Relaxed structures: Rb2TeF4Br2

In Rb2TeF4Br2, a fraction x of the Rb atoms was replaced by Cs. Every composition used one cell of 9 atoms with 2 of these sites, and the atoms and the lattice relaxed.

Rb2TeF4Br2 (I4/mmm), relaxed in MS2 (GPAW):
{"group": "I4/mmm", "cell": {"a": 7.368, "c": 9.366}, "sites": [["Br", "4e", 0, 0, 0.2944], ["F", "8i", 0, 0.2788, 0], ["Rb", "4d", 0, 0.5, 0.25], ["Te", "2a", 0, 0, 0]]}

Rb2TeF4Br2 (I4/mmm), relaxed in HSE12 (VASP):
{"group": "I4/mmm", "cell": {"a": 7.427, "c": 9.261}, "sites": [["Br", "4e", 0, 0, 0.2949], ["F", "8i", 0, 0.2758, 0], ["Rb", "4d", 0, 0.5, 0.25], ["Te", "2a", 0, 0, 0]]}

Rb2TeF4Br2 (I4/mmm), relaxed in HSE06 (our DFT code):
{"group": "I4/mmm", "cell": {"a": 7.458, "c": 9.301}, "sites": [["Br", "4e", 0, 0, 0.295], ["F", "8i", 0, 0.276, 0], ["Rb", "4d", 0, 0.5, 0.25], ["Te", "2a", 0, 0, 0]]}

CsRbTeF4Br2 (I-4m2), relaxed in PBEsol (our DFT code):
{"group": "I-4m2", "cell": {"a": 7.498, "c": 9.371}, "sites": [["Br", "4e", 0, 0, 0.2933], ["Cs", "2c", 0, 0.5, 0.25], ["F", "8i", 0, 0.2758, 0.9923], ["Rb", "2d", 0, 0.5, 0.75], ["Te", "2a", 0, 0, 0]]}

CsRbTeF4Br2 (I-4m2), relaxed in MS2 (GPAW):
{"group": "I-4m2", "cell": {"a": 7.538, "c": 9.528}, "sites": [["Br", "4e", 0, 0, 0.2899], ["Cs", "2c", 0, 0.5, 0.25], ["F", "8i", 0, 0.2723, 0.9923], ["Rb", "2d", 0, 0.5, 0.75], ["Te", "2a", 0, 0, 0]]}

CsRbTeF4Br2 (I-4m2), relaxed in HSE12 (VASP):
{"group": "I-4m2", "cell": {"a": 7.584, "c": 9.452}, "sites": [["Br", "4e", 0, 0, 0.2897], ["Cs", "2c", 0, 0.5, 0.25], ["F", "8i", 0, 0.2699, 0.9927], ["Rb", "2d", 0, 0.5, 0.75], ["Te", "2a", 0, 0, 0]]}

CsRbTeF4Br2 (I-4m2), relaxed in HSE06 (our DFT code):
{"group": "I-4m2", "cell": {"a": 7.621, "c": 9.503}, "sites": [["Br", "4e", 0, 0, 0.2895], ["Cs", "2c", 0, 0.5, 0.25], ["F", "8i", 0, 0.2698, 0.9927], ["Rb", "2d", 0, 0.5, 0.75], ["Te", "2a", 0, 0, 0]]}

Cs2TeF4Br2 (I4/mmm), relaxed in PBEsol (our DFT code):
{"group": "I4/mmm", "cell": {"a": 7.615, "c": 9.637}, "sites": [["Br", "4e", 0, 0, 0.2856], ["Cs", "4d", 0, 0.5, 0.25], ["F", "8i", 0, 0.2716, 0], ["Te", "2a", 0, 0, 0]]}

Cs2TeF4Br2 (I4/mmm), relaxed in HSE12 (VASP):
{"group": "I4/mmm", "cell": {"a": 7.769, "c": 9.753}, "sites": [["Br", "4e", 0, 0, 0.2813], ["Cs", "4d", 0, 0.5, 0.25], ["F", "8i", 0, 0.2636, 0], ["Te", "2a", 0, 0, 0]]}

Cs2TeF4Br2 (I4/mmm), relaxed in HSE06 (our DFT code):
{"group": "I4/mmm", "cell": {"a": 7.762, "c": 9.746}, "sites": [["Br", "4e", 0, 0, 0.2827], ["Cs", "4d", 0, 0.5, 0.25], ["F", "8i", 0, 0.2649, 0], ["Te", "2a", 0, 0, 0]]}
